Relaxed structures: Cmcm FeAl6(001) on P-6m2 WC(11-20)

4 cells of FeAl6(001) on 7 of WC(11-20), with [100] along [1-10-2]; the film is strained by +4.2% and +1.7% in the plane and −2.2% along its normal. The learned potential PET-MAD placed the film on the substrate, for up to three pairs of terminations. DFT then relaxed up to 6 Å on each side of the interface, with the rest of the substrate held and the rest of the film rigid, and the same atoms of each slab alone.

The interface (72 Al, 56 C, 12 Fe and 56 W atoms), relaxed in r2SCAN+rVV10:
196
Lattice="-5.6658 5.0315 0 -8.4986 -10.0629 0 0 0 36" pbc="T T F"
W -8.499 -7.64 6.552
C -12.747 -4.07 6.585
C -9.914 -4.07 6.585
C -7.081 -4.07 6.585
C -4.248 -4.07 6.585
W -11.332 -2.609 6.552
W -8.499 -2.609 6.552
W -5.666 -2.609 6.552
W -2.833 -2.609 6.552
C -7.081 0.961 6.585
C -4.248 0.961 6.585
C -1.415 0.961 6.585
W -5.666 2.423 6.552
W -2.833 2.423 6.552
W -8.498 -10.057 7.849
W -11.331 -5.025 7.849
W -8.498 -5.025 7.849
W -5.665 -5.025 7.849
W -8.498 0.006 7.849
W -5.665 0.006 7.849
W -2.832 0.006 7.849
C -9.916 -6.698 7.88
C -7.083 -6.698 7.88
C -9.916 -1.667 7.88
C -7.083 -1.667 7.88
C -4.25 -1.667 7.88
C -1.417 -1.667 7.88
C -4.25 3.365 7.88
W -11.331 -7.537 9.35
W -8.499 -7.537 9.35
C -12.75 -4.196 9.35
C -9.917 -4.196 9.35
C -7.084 -4.196 9.35
C -4.251 -4.196 9.35
W -11.331 -2.506 9.35
W -8.499 -2.506 9.35
W -5.666 -2.506 9.35
W -2.833 -2.506 9.35
C -7.084 0.836 9.35
C -4.251 0.836 9.35
C -1.418 0.836 9.35
W -5.666 2.526 9.35
C -9.917 -6.712 10.799
C -7.084 -6.712 10.799
W -11.33 -5.032 10.794
W -8.498 -5.032 10.794
W -5.665 -5.032 10.794
C -9.917 -1.68 10.799
C -7.084 -1.681 10.799
C -4.251 -1.681 10.799
C -1.419 -1.68 10.799
W -8.498 0 10.794
W -5.665 0 10.794
W -2.832 0 10.794
C -4.251 3.351 10.799
W -5.665 5.031 10.794
W -8.498 -7.546 12.25
C -12.745 -4.19 12.245
C -9.914 -4.191 12.248
C -4.252 -4.191 12.244
W -2.835 -2.517 12.247
C -7.082 0.841 12.238
C -4.249 0.844 12.238
C -1.416 0.843 12.237
W -5.667 2.518 12.247
W -2.833 2.517 12.246
C -7.081 -4.195 12.25
W -11.332 -2.515 12.257
W -8.498 -2.517 12.258
W -5.668 -2.517 12.257
C -9.912 -6.703 13.693
C -7.085 -6.703 13.707
W -11.334 -5.025 13.7
W -8.502 -5.029 13.702
W -5.667 -5.028 13.706
C -9.912 -1.682 13.713
C -7.08 -1.678 13.706
C -4.253 -1.675 13.702
C -1.411 -1.665 13.689
W -8.501 -0.001 13.693
W -5.666 0.004 13.691
W -2.836 0.006 13.689
W -0.003 0.005 13.691
C -4.25 3.365 13.69
W -8.509 -7.551 15.148
W -2.828 -2.519 15.12
C -7.071 0.851 15.148
W -5.662 2.529 15.147
W -2.839 2.507 15.122
C -12.759 -4.192 15.175
C -9.923 -4.209 15.187
C -7.079 -4.192 15.18
C -4.248 -4.2 15.175
W -11.336 -2.53 15.167
W -8.505 -2.516 15.176
W -5.656 -2.513 15.189
C -4.256 0.849 15.161
C -1.431 0.843 15.159
C -7.073 -1.531 16.462
C -4.277 3.43 16.539
W -8.524 -10.018 16.63
C -9.908 -6.712 16.602
C -7.117 -6.63 16.564
W -11.351 -5.091 16.588
W -5.647 -5.086 16.578
W -8.515 -5.031 16.629
C -9.912 -1.637 16.573
C -4.232 -1.615 16.582
W -8.485 -0.024 16.566
W -5.657 0.007 16.574
W -2.848 -0.031 16.562
C -7.038 3.404 16.585
Al -6.979 -3.022 17.715
Al -2.694 -2.663 17.671
Al -2.94 2.401 17.739
Al -11.682 -2.794 17.793
Al -8.614 -7.338 18.03
Al -5.587 2.737 18.05
Al -9.455 -1.679 18.617
Al -4.786 -1.656 18.765
Fe -13.395 -4.294 18.915
Al -6.934 0.261 18.945
Fe -4.415 0.797 18.949
Fe -8.712 -4.178 18.956
Fe -3.771 -4.25 19.03
Al -1.682 0.087 18.988
Al -10.954 -5.153 19.254
Al -6.102 -5.093 19.258
Al -6.668 -7.731 20.331
Al -7.344 -2.681 20.274
Al -2.459 -2.622 20.262
Al -3.155 2.339 20.3
Al -9.098 -8.496 21.034
Al -8.033 -5.379 21.02
Al -3.693 -0.283 21.035
Al -5.593 1.575 21.041
Al -12.938 -5.38 21.058
Al -4.875 -3.469 21.112
Al -9.82 -3.434 21.09
Al -8.645 -0.283 21.062
Al -10.431 -6.172 21.909
Al -5.461 -6.134 21.891
Al -6.151 -1.101 21.869
Al -1.214 -1.136 21.889
Fe -8.364 -9.672 23.209
Al -7.943 -7.083 23.207
Fe -9.073 -4.64 23.209
Fe -4.115 -4.64 23.209
Al -11.603 -3.904 23.207
Al -6.645 -3.904 23.207
Al -8.651 -2.052 23.207
Al -3.694 -2.052 23.207
Fe -4.823 0.391 23.209
Al -7.354 1.127 23.207
Al -2.396 1.127 23.207
Al -4.402 2.98 23.207
Al -10.391 -6.176 24.53
Al -5.433 -6.176 24.53
Al -6.142 -1.145 24.53
Al -1.184 -1.145 24.53
Al -9.161 -8.561 25.303
Al -12.865 -5.264 25.323
Al -7.908 -5.264 25.323
Al -9.87 -3.53 25.303
Al -4.912 -3.53 25.303
Al -8.616 -0.233 25.323
Al -3.658 -0.233 25.323
Al -5.62 1.501 25.303
Al -6.681 -7.649 26.217
Al -7.389 -2.618 26.217
Al -2.431 -2.618 26.217
Al -3.139 2.414 26.217
Fe -8.013 -9.222 27.404
Al -9.124 -6.78 27.394
Al -11.158 -4.933 27.425
Al -6.2 -4.933 27.425
Fe -8.721 -4.191 27.404
Fe -3.763 -4.191 27.404
Al -9.832 -1.748 27.394
Al -4.875 -1.748 27.394
Al -6.909 0.099 27.425
Al -1.951 0.099 27.425
Fe -4.472 0.841 27.404
Al -5.583 3.283 27.394
Al -6.664 -7.604 28.947
Al -7.372 -2.572 28.947
Al -2.414 -2.572 28.947
Al -3.122 2.459 28.947
Al -9.217 -8.575 29.527
Al -12.938 -5.33 29.496
Al -7.981 -5.33 29.496
Al -9.925 -3.543 29.527
Al -4.968 -3.543 29.527
Al -8.689 -0.299 29.496
Al -3.731 -0.299 29.496
Al -5.676 1.488 29.527

The strained slab of Cmcm FeAl6(001) alone (72 Al and 12 Fe atoms), relaxed in r2SCAN+rVV10:
84
Lattice="-5.6658 5.0315 0 -8.4986 -10.0629 0 0 0 25.6" pbc="T T F"
Al -6.73 -7.654 6.902
Al -7.439 -2.623 6.901
Al -2.482 -2.623 6.898
Al -3.19 2.409 6.899
Al -9.157 -6.778 8.03
Al -11.198 -4.936 7.972
Al -6.24 -4.936 7.973
Al -9.865 -1.747 8.031
Al -4.907 -1.747 8.029
Al -6.949 0.095 7.972
Al -1.991 0.096 7.971
Al -5.616 3.285 8.029
Fe -8.03 -9.217 8.196
Fe -8.738 -4.186 8.196
Fe -3.781 -4.186 8.196
Fe -4.489 0.845 8.196
Al -6.775 -7.723 9.536
Al -7.483 -2.691 9.535
Al -2.525 -2.69 9.533
Al -3.233 2.341 9.533
Al -9.231 -8.595 10.2
Al -12.868 -5.288 10.192
Al -7.91 -5.287 10.192
Al -9.939 -3.563 10.201
Al -4.98 -3.562 10.201
Al -8.617 -0.255 10.192
Al -3.66 -0.255 10.192
Al -5.689 1.469 10.2
Al -10.37 -6.169 10.987
Al -5.412 -6.168 10.986
Al -6.121 -1.137 10.987
Al -1.164 -1.138 10.988
Fe -8.374 -9.65 12.329
Al -7.953 -7.062 12.326
Fe -9.083 -4.619 12.329
Fe -4.125 -4.619 12.329
Al -11.613 -3.883 12.326
Al -6.655 -3.883 12.326
Al -8.661 -2.03 12.326
Al -3.704 -2.03 12.326
Fe -4.833 0.413 12.329
Al -7.363 1.149 12.326
Al -2.406 1.149 12.326
Al -4.412 3.001 12.326
Al -10.401 -6.155 13.65
Al -5.443 -6.155 13.65
Al -6.152 -1.123 13.65
Al -1.194 -1.123 13.65
Al -9.171 -8.54 14.423
Al -12.875 -5.242 14.442
Al -7.917 -5.242 14.442
Al -9.879 -3.508 14.423
Al -4.922 -3.508 14.423
Al -8.626 -0.211 14.442
Al -3.668 -0.211 14.442
Al -5.63 1.523 14.423
Al -6.69 -7.628 15.336
Al -7.399 -2.596 15.336
Al -2.441 -2.596 15.336
Al -3.149 2.435 15.336
Fe -8.023 -9.201 16.523
Al -9.134 -6.758 16.514
Al -11.168 -4.911 16.544
Al -6.21 -4.911 16.544
Fe -8.731 -4.169 16.523
Fe -3.773 -4.169 16.523
Al -9.842 -1.727 16.514
Al -4.885 -1.727 16.514
Al -6.919 0.12 16.544
Al -1.961 0.12 16.544
Fe -4.482 0.862 16.523
Al -5.593 3.305 16.514
Al -6.673 -7.582 18.066
Al -7.382 -2.551 18.066
Al -2.424 -2.551 18.066
Al -3.132 2.481 18.066
Al -9.227 -8.553 18.646
Al -12.948 -5.309 18.615
Al -7.99 -5.309 18.615
Al -9.935 -3.522 18.646
Al -4.978 -3.522 18.646
Al -8.699 -0.277 18.615
Al -3.741 -0.277 18.615
Al -5.686 1.51 18.646

The interface (72 Al, 56 C, 12 Fe and 56 W atoms), relaxed in r2SCAN+rVV10:
196
Lattice="-5.6658 5.0315 0 -8.4986 -10.0629 0 0 0 38.4" pbc="T T F"
W -8.499 -7.64 7.602
C -12.747 -4.07 7.635
C -9.914 -4.07 7.635
C -7.081 -4.07 7.635
C -4.248 -4.07 7.635
W -11.332 -2.609 7.602
W -8.499 -2.609 7.602
W -5.666 -2.609 7.602
W -2.833 -2.609 7.602
C -7.081 0.961 7.635
C -4.248 0.961 7.635
C -1.415 0.961 7.635
W -5.666 2.423 7.602
W -2.833 2.423 7.602
W -8.498 -10.057 8.899
C -9.916 -6.698 8.93
C -7.083 -6.698 8.93
W -11.331 -5.025 8.899
W -8.498 -5.025 8.899
W -5.665 -5.025 8.899
C -9.916 -1.667 8.93
C -7.083 -1.667 8.93
C -4.25 -1.667 8.93
C -1.417 -1.667 8.93
W -8.498 0.006 8.899
W -5.665 0.006 8.899
W -2.832 0.006 8.899
C -4.25 3.365 8.93
W -11.331 -7.537 10.4
W -8.499 -7.537 10.4
C -12.75 -4.196 10.4
C -9.917 -4.196 10.4
C -7.084 -4.196 10.4
C -4.251 -4.196 10.4
W -11.331 -2.506 10.4
W -8.499 -2.506 10.4
W -5.666 -2.506 10.4
W -2.833 -2.506 10.4
C -7.084 0.836 10.4
C -4.251 0.836 10.4
C -1.418 0.836 10.4
W -5.666 2.526 10.4
C -9.917 -6.712 11.849
C -7.084 -6.712 11.849
W -11.33 -5.032 11.844
W -8.498 -5.032 11.844
W -5.665 -5.032 11.844
C -9.917 -1.68 11.849
C -7.084 -1.681 11.849
C -4.251 -1.681 11.849
C -1.419 -1.68 11.849
W -8.498 0 11.844
W -5.665 0 11.844
W -2.832 0 11.844
C -4.251 3.351 11.849
W -5.665 5.031 11.844
W -11.33 -7.543 13.311
W -8.498 -7.546 13.308
C -12.744 -4.19 13.295
C -9.917 -4.192 13.297
C -7.081 -4.191 13.29
C -4.248 -4.19 13.289
W -11.332 -2.516 13.309
W -8.5 -2.516 13.305
W -5.666 -2.515 13.304
W -2.832 -2.514 13.302
C -7.08 0.844 13.289
C -4.246 0.844 13.29
C -1.416 0.846 13.293
W -5.665 2.518 13.306
W -8.496 -10.052 14.741
W -8.498 -5.027 14.737
W -5.664 -5.029 14.736
C -4.248 -1.681 14.748
W -8.498 0.001 14.73
W -5.665 0.007 14.734
W -2.833 0.011 14.734
C -9.911 -6.705 14.772
C -7.084 -6.704 14.761
W -11.331 -5.022 14.758
C -9.912 -1.678 14.761
C -7.082 -1.676 14.758
C -7.075 3.36 14.755
C -4.246 3.355 14.763
W -11.319 -7.54 16.247
W -8.487 -7.527 16.237
C -12.751 -4.184 16.227
C -9.918 -4.187 16.223
C -7.069 -4.177 16.182
C -4.246 -4.191 16.191
W -11.331 -2.529 16.224
W -8.505 -2.504 16.227
W -5.675 -2.526 16.218
W -2.836 -2.51 16.212
C -4.263 0.848 16.196
C -7.069 0.855 16.184
C -1.41 0.862 16.201
W -5.664 2.526 16.228
C -4.255 -1.604 17.499
C -4.239 3.481 17.503
C -7.045 -6.63 17.619
W -11.313 -5.053 17.639
W -5.631 -5.061 17.585
W -8.456 -4.994 17.574
C -1.443 -1.577 17.592
W -5.692 -0.052 17.584
W -8.48 0.007 17.574
W -2.855 -0.023 17.567
W -0.04 -0.019 17.601
C -9.894 -6.643 17.702
C -9.942 -1.661 17.683
C -7.094 -1.64 17.668
Al -6.419 -3.087 19.048
Al -11.384 -2.688 18.974
Al -7.005 1.914 18.997
Al -10.542 -8.08 19.056
Al -8.175 -6.93 19.245
Al -8.645 -2.021 19.151
Al -3.667 -1.833 19.34
Al -4.347 3.408 19.445
Al -4.092 -4.405 19.827
Al -4.502 0.791 19.77
Al -9.199 -4.471 19.997
Al -8.155 -9.364 20.052
Al -7.379 -0.208 20.907
Al -6.614 -5.192 20.969
Al -2.288 -0.163 21.134
Al -11.487 -5.145 21.241
Fe -2.673 -2.781 21.249
Fe -6.923 -7.718 21.313
Fe -7.703 -2.775 21.26
Fe -3.368 2.284 21.309
Al -10.202 -1.975 21.449
Al -5.331 -2.013 21.405
Al -5.992 2.962 21.422
Al -9.508 -7.06 21.516
Al -4.013 -4.341 22.494
Al -4.715 0.657 22.469
Al -8.956 -4.284 22.607
Al -8.215 -9.29 22.672
Al -7.66 -6.643 23.375
Al -11.421 -3.453 23.424
Al -6.489 -3.517 23.381
Al -3.433 -1.69 23.353
Al -8.369 -1.636 23.356
Al -7.218 1.469 23.376
Al -2.264 1.502 23.424
Al -4.155 3.337 23.386
Al -10.186 -5.866 24.187
Al -5.229 -5.866 24.187
Al -5.937 -0.835 24.187
Al -0.979 -0.835 24.187
Al -8.974 -8.137 25.513
Fe -6.547 -7.401 25.515
Al -12.634 -4.958 25.512
Al -7.677 -4.958 25.512
Al -9.683 -3.106 25.513
Al -4.725 -3.106 25.513
Fe -7.255 -2.37 25.515
Fe -2.298 -2.37 25.515
Al -8.385 0.073 25.512
Al -3.427 0.073 25.512
Al -5.433 1.926 25.513
Fe -3.006 2.662 25.515
Al -10.222 -5.875 26.857
Al -5.264 -5.875 26.857
Al -5.973 -0.844 26.857
Al -1.015 -0.844 26.857
Al -7.716 -6.723 27.629
Al -11.367 -3.45 27.61
Al -6.41 -3.45 27.61
Al -8.425 -1.692 27.629
Al -3.467 -1.692 27.629
Al -7.118 1.582 27.61
Al -2.16 1.582 27.61
Al -4.175 3.34 27.629
Al -8.156 -9.318 28.266
Al -8.864 -4.286 28.266
Al -3.907 -4.286 28.266
Al -4.615 0.745 28.266
Fe -6.897 -7.844 29.622
Fe -7.605 -2.813 29.622
Fe -2.647 -2.813 29.622
Fe -3.356 2.219 29.622
Al -9.386 -7.071 29.808
Al -11.436 -5.24 29.753
Al -6.479 -5.24 29.753
Al -10.094 -2.04 29.808
Al -5.136 -2.04 29.808
Al -7.187 -0.209 29.753
Al -2.229 -0.209 29.753
Al -5.845 2.992 29.808
Al -8.2 -9.399 30.884
Al -8.909 -4.368 30.884
Al -3.951 -4.368 30.884
Al -4.659 0.663 30.884

The strained slab of Cmcm FeAl6(001) alone (72 Al and 12 Fe atoms), relaxed in r2SCAN+rVV10:
84
Lattice="-5.6658 5.0315 0 -8.4986 -10.0629 0 0 0 25.6" pbc="T T F"
Al -7.919 -6.788 6.903
Al -8.627 -1.756 6.903
Al -3.669 -1.756 6.903
Al -4.378 3.275 6.903
Al -10.53 -8.1 6.976
Al -11.239 -3.069 6.976
Al -6.281 -3.069 6.976
Al -6.989 1.963 6.976
Al -8.239 -9.432 7.545
Al -8.948 -4.401 7.545
Al -3.99 -4.401 7.545
Al -4.698 0.631 7.545
Al -11.484 -5.184 8.856
Al -6.526 -5.184 8.856
Al -7.234 -0.153 8.856
Al -2.277 -0.153 8.856
Fe -6.876 -7.771 9.061
Fe -7.585 -2.74 9.061
Fe -2.627 -2.74 9.061
Fe -3.335 2.292 9.061
Al -9.396 -7.001 9.175
Al -10.104 -1.97 9.175
Al -5.146 -1.969 9.175
Al -5.854 3.062 9.175
Al -8.204 -9.354 10.254
Al -8.912 -4.322 10.254
Al -3.955 -4.322 10.254
Al -4.663 0.709 10.254
Al -7.587 -6.676 11.141
Al -8.295 -1.644 11.141
Al -3.338 -1.644 11.141
Al -4.046 3.387 11.141
Al -11.391 -3.506 11.155
Al -6.434 -3.506 11.155
Al -7.142 1.525 11.155
Al -2.185 1.525 11.155
Al -10.09 -5.846 11.95
Al -5.132 -5.846 11.95
Al -5.84 -0.815 11.95
Al -0.883 -0.815 11.95
Al -8.878 -8.117 13.276
Fe -11.408 -7.381 13.278
Fe -6.45 -7.381 13.278
Al -12.538 -4.938 13.276
Al -7.58 -4.938 13.276
Al -9.586 -3.086 13.276
Al -4.629 -3.086 13.276
Fe -7.159 -2.35 13.278
Fe -2.201 -2.35 13.278
Al -8.288 0.093 13.276
Al -3.331 0.093 13.276
Al -5.337 1.945 13.276
Al -10.125 -5.856 14.62
Al -5.168 -5.856 14.62
Al -5.876 -0.824 14.62
Al -0.919 -0.824 14.62
Al -7.62 -6.704 15.393
Al -11.271 -3.43 15.373
Al -6.313 -3.43 15.373
Al -8.328 -1.672 15.393
Al -3.371 -1.672 15.393
Al -7.021 1.602 15.373
Al -2.064 1.602 15.373
Al -4.079 3.359 15.393
Al -8.06 -9.298 16.029
Al -8.768 -4.266 16.029
Al -3.81 -4.266 16.029
Al -4.519 0.765 16.029
Fe -6.8 -7.824 17.386
Fe -7.508 -2.793 17.386
Fe -2.551 -2.793 17.386
Fe -3.259 2.239 17.386
Al -11.34 -5.221 17.517
Al -6.382 -5.221 17.517
Al -7.09 -0.189 17.517
Al -2.133 -0.189 17.517
Al -9.289 -7.051 17.571
Al -9.997 -2.02 17.571
Al -5.04 -2.02 17.571
Al -5.748 3.011 17.571
Al -8.104 -9.38 18.648
Al -8.812 -4.348 18.648
Al -3.855 -4.348 18.648
Al -4.563 0.683 18.648

The interface (72 Al, 56 C, 12 Fe and 56 W atoms), relaxed in r2SCAN+rVV10:
196
Lattice="-5.6658 5.0315 0 -8.4986 -10.0629 0 0 0 35.84" pbc="T T F"
W -8.499 -7.64 6.582
C -12.747 -4.07 6.614
C -9.914 -4.07 6.614
C -7.081 -4.07 6.614
C -4.248 -4.07 6.614
W -11.332 -2.609 6.582
W -8.499 -2.609 6.582
W -5.666 -2.609 6.582
W -2.833 -2.609 6.582
C -7.081 0.961 6.614
C -4.248 0.961 6.614
C -1.415 0.961 6.614
W -5.666 2.423 6.582
W -2.833 2.423 6.582
W -8.498 -10.057 7.879
C -9.916 -6.698 7.91
C -7.083 -6.698 7.91
W -11.331 -5.025 7.879
W -8.498 -5.025 7.879
W -5.665 -5.025 7.879
C -9.916 -1.667 7.91
C -7.083 -1.667 7.91
C -4.25 -1.667 7.91
C -1.417 -1.667 7.91
W -8.498 0.006 7.879
W -5.665 0.006 7.879
W -2.832 0.006 7.879
C -4.25 3.365 7.91
W -11.331 -7.537 9.38
W -8.499 -7.537 9.38
C -12.75 -4.196 9.38
C -9.917 -4.196 9.38
C -7.084 -4.196 9.38
C -4.251 -4.196 9.38
W -11.331 -2.506 9.38
W -8.499 -2.506 9.38
W -5.666 -2.506 9.38
W -2.833 -2.506 9.38
C -7.084 0.836 9.38
C -4.251 0.836 9.38
C -1.418 0.836 9.38
W -5.666 2.526 9.38
C -9.917 -6.712 10.829
C -7.084 -6.712 10.829
W -11.33 -5.032 10.824
W -8.498 -5.032 10.824
W -5.665 -5.032 10.824
C -9.917 -1.68 10.829
C -7.084 -1.681 10.829
C -4.251 -1.681 10.829
C -1.419 -1.68 10.829
W -8.498 0 10.824
W -5.665 0 10.824
W -2.832 0 10.824
C -4.251 3.351 10.829
W -5.665 5.031 10.824
W -8.501 -7.554 12.278
C -12.746 -4.196 12.27
C -9.915 -4.195 12.269
C -7.08 -4.191 12.269
C -4.247 -4.19 12.274
W -11.333 -2.518 12.277
W -8.5 -2.518 12.279
W -5.665 -2.516 12.287
W -2.833 -2.517 12.291
C -7.083 0.838 12.275
C -4.246 0.837 12.28
C -1.419 0.834 12.274
W -5.667 2.511 12.287
W -2.834 2.51 12.283
C -9.915 -6.717 13.733
C -7.08 -6.71 13.723
W -11.331 -5.041 13.718
W -8.502 -5.037 13.711
W -5.668 -5.033 13.714
C -9.919 -1.682 13.726
C -7.081 -1.678 13.734
W -8.503 0.002 13.723
W -5.663 -0.006 13.721
W -2.83 -0.005 13.737
C -7.081 3.345 13.744
C -4.25 3.345 13.744
W -5.665 5.023 13.717
C -4.245 -1.681 13.756
W -8.492 -7.573 15.166
C -12.732 -4.201 15.178
C -9.926 -4.212 15.177
C -7.085 -4.194 15.165
C -4.263 -4.209 15.193
W -11.336 -2.532 15.184
W -8.508 -2.539 15.168
W -5.67 -2.529 15.208
W -2.839 -2.515 15.232
C -7.088 0.835 15.176
C -4.236 0.822 15.223
C -1.415 0.82 15.198
W -5.653 2.503 15.208
W -2.83 2.495 15.196
C -1.389 -1.573 16.53
C -9.869 -6.673 16.632
C -7.102 -6.688 16.606
W -14.119 -5.054 16.579
W -8.485 -5.053 16.567
W -5.7 -5.069 16.587
W -11.324 -5.041 16.604
C -9.925 -1.668 16.63
C -7.129 -1.637 16.61
W -8.533 -0.059 16.554
W -5.681 -0.046 16.569
C -4.233 -1.65 16.727
W -2.816 -0.035 16.659
C -4.23 3.389 16.667
Al -7.217 1.862 17.679
Al -11.179 -7.576 17.808
Al -8.451 -7.524 17.92
Al -5.777 -2.657 17.868
Al -8.549 -2.574 17.878
Al -11.342 -2.506 17.904
Al -5.045 3.072 18.634
Al -9.932 -4.909 18.845
Al -3.649 -1.558 18.816
Al -4.52 -5.134 18.874
Al -1.138 0.106 18.892
Al -7.276 -4.615 19.031
Al -12.655 -4.439 19.048
Al -5.89 0.112 19.136
Al -3.484 0.98 19.593
Al -8.17 1.196 19.932
Al -9.668 -2.878 20.598
Al -9.121 -8.052 20.765
Al -11.339 -6.385 20.772
Al -5.014 -3.04 20.825
Al -6.274 -6.373 20.895
Fe -8.817 -5.551 20.85
Fe -5.348 4.484 20.85
Al -7.106 -1.254 21.108
Al -2.115 -1.272 21.103
Fe -4.612 -0.517 21.052
Fe -9.543 -0.436 21.085
Al -5.744 1.952 21.088
Al -12.34 -3.932 21.888
Al -7.432 -3.937 21.933
Al -3.249 1.078 22.228
Al -8.334 0.963 22.525
Al -8.057 -6.623 22.991
Al -9.946 -4.779 22.963
Al -0.722 0.267 23.025
Al -4.502 3.489 23.026
Al -5.14 -4.871 23.062
Al -8.833 -1.703 23.079
Al -3.847 -1.617 23.097
Al -5.747 0.184 23.121
Al -10.558 -7.485 23.88
Al -11.266 -2.454 23.88
Al -6.309 -2.454 23.88
Al -7.017 2.578 23.88
Al -11.766 -5.195 25.142
Al -6.809 -5.195 25.142
Al -7.517 -0.164 25.142
Al -2.559 -0.163 25.142
Al -8.13 -8.384 25.212
Fe -9.245 -5.947 25.162
Al -8.838 -3.352 25.212
Al -3.881 -3.352 25.212
Fe -9.953 -0.916 25.162
Fe -4.995 -0.916 25.162
Al -4.589 1.679 25.212
Fe -5.704 4.115 25.162
Al -10.548 -7.489 26.598
Al -11.256 -2.457 26.598
Al -6.298 -2.457 26.598
Al -7.006 2.574 26.598
Al -8.051 -6.521 27.256
Al -10.044 -4.834 27.256
Al -5.086 -4.834 27.256
Al -8.759 -1.489 27.256
Al -3.802 -1.489 27.256
Al -5.795 0.197 27.256
Al -0.837 0.197 27.256
Al -4.51 3.542 27.256
Al -12.495 -3.891 28.458
Al -7.537 -3.891 28.458
Al -8.245 1.14 28.458
Al -3.288 1.14 28.458
Fe -8.964 -5.585 29.213
Fe -9.672 -0.553 29.213
Fe -4.715 -0.553 29.213
Fe -5.423 4.478 29.213
Al -9.218 -8.075 29.368
Al -11.378 -6.162 29.419
Al -6.42 -6.162 29.419
Al -9.926 -3.044 29.368
Al -4.969 -3.044 29.368
Al -7.129 -1.131 29.419
Al -2.171 -1.131 29.419
Al -5.677 1.987 29.368

The strained slab of Cmcm FeAl6(001) alone (72 Al and 12 Fe atoms), relaxed in r2SCAN+rVV10:
84
Lattice="-5.6658 5.0315 0 -8.4986 -10.0629 0 0 0 25.6" pbc="T T F"
Al -10.105 -7.531 7.306
Al -10.813 -2.499 7.306
Al -5.855 -2.499 7.306
Al -6.563 2.532 7.306
Al -7.7 -6.569 7.641
Al -8.408 -1.538 7.641
Al -3.451 -1.538 7.641
Al -4.159 3.493 7.641
Al -10.073 -4.997 7.749
Al -5.116 -4.997 7.749
Al -5.824 0.034 7.749
Al -0.866 0.034 7.749
Al -12.549 -4.048 8.536
Al -7.592 -4.048 8.536
Al -8.3 0.984 8.536
Al -3.342 0.984 8.536
Al -9.225 -8.292 9.915
Al -11.28 -6.423 9.941
Al -6.323 -6.423 9.941
Fe -8.851 -5.706 9.866
Al -9.933 -3.261 9.915
Al -4.976 -3.261 9.915
Al -7.031 -1.391 9.941
Al -2.074 -1.391 9.941
Fe -9.559 -0.675 9.866
Fe -4.602 -0.675 9.866
Al -5.684 1.771 9.915
Fe -5.31 4.356 9.866
Al -12.506 -4.174 11.203
Al -7.548 -4.174 11.203
Al -8.256 0.857 11.203
Al -3.299 0.857 11.203
Al -8.064 -6.819 11.982
Al -10.013 -5.041 12
Al -5.056 -5.04 12
Al -8.772 -1.787 11.982
Al -3.815 -1.787 11.982
Al -5.764 -0.009 12
Al -0.806 -0.009 12
Al -4.523 3.244 11.982
Al -10.535 -7.674 12.8
Al -11.243 -2.642 12.8
Al -6.286 -2.642 12.8
Al -6.994 2.389 12.8
Al -8.107 -8.572 14.132
Fe -9.222 -6.136 14.082
Al -11.743 -5.383 14.062
Al -6.786 -5.383 14.062
Al -8.816 -3.541 14.132
Al -3.858 -3.541 14.132
Fe -9.93 -1.104 14.082
Fe -4.973 -1.104 14.082
Al -7.494 -0.352 14.062
Al -2.537 -0.352 14.062
Al -4.566 1.491 14.132
Fe -5.681 3.927 14.082
Al -10.525 -7.677 15.517
Al -11.233 -2.646 15.517
Al -6.275 -2.646 15.517
Al -6.984 2.386 15.517
Al -8.028 -6.709 16.176
Al -10.021 -5.022 16.176
Al -5.063 -5.022 16.176
Al -8.736 -1.678 16.176
Al -3.779 -1.678 16.176
Al -5.772 0.009 16.176
Al -0.814 0.009 16.176
Al -4.487 3.354 16.176
Al -12.472 -4.08 17.378
Al -7.514 -4.08 17.378
Al -8.222 0.952 17.378
Al -3.265 0.952 17.378
Fe -8.941 -5.773 18.132
Fe -9.649 -0.742 18.132
Fe -4.692 -0.742 18.132
Fe -5.4 4.29 18.132
Al -9.195 -8.264 18.288
Al -11.355 -6.35 18.338
Al -6.397 -6.35 18.338
Al -9.903 -3.232 18.288
Al -4.946 -3.232 18.288
Al -7.106 -1.319 18.338
Al -2.148 -1.319 18.338
Al -5.654 1.799 18.288
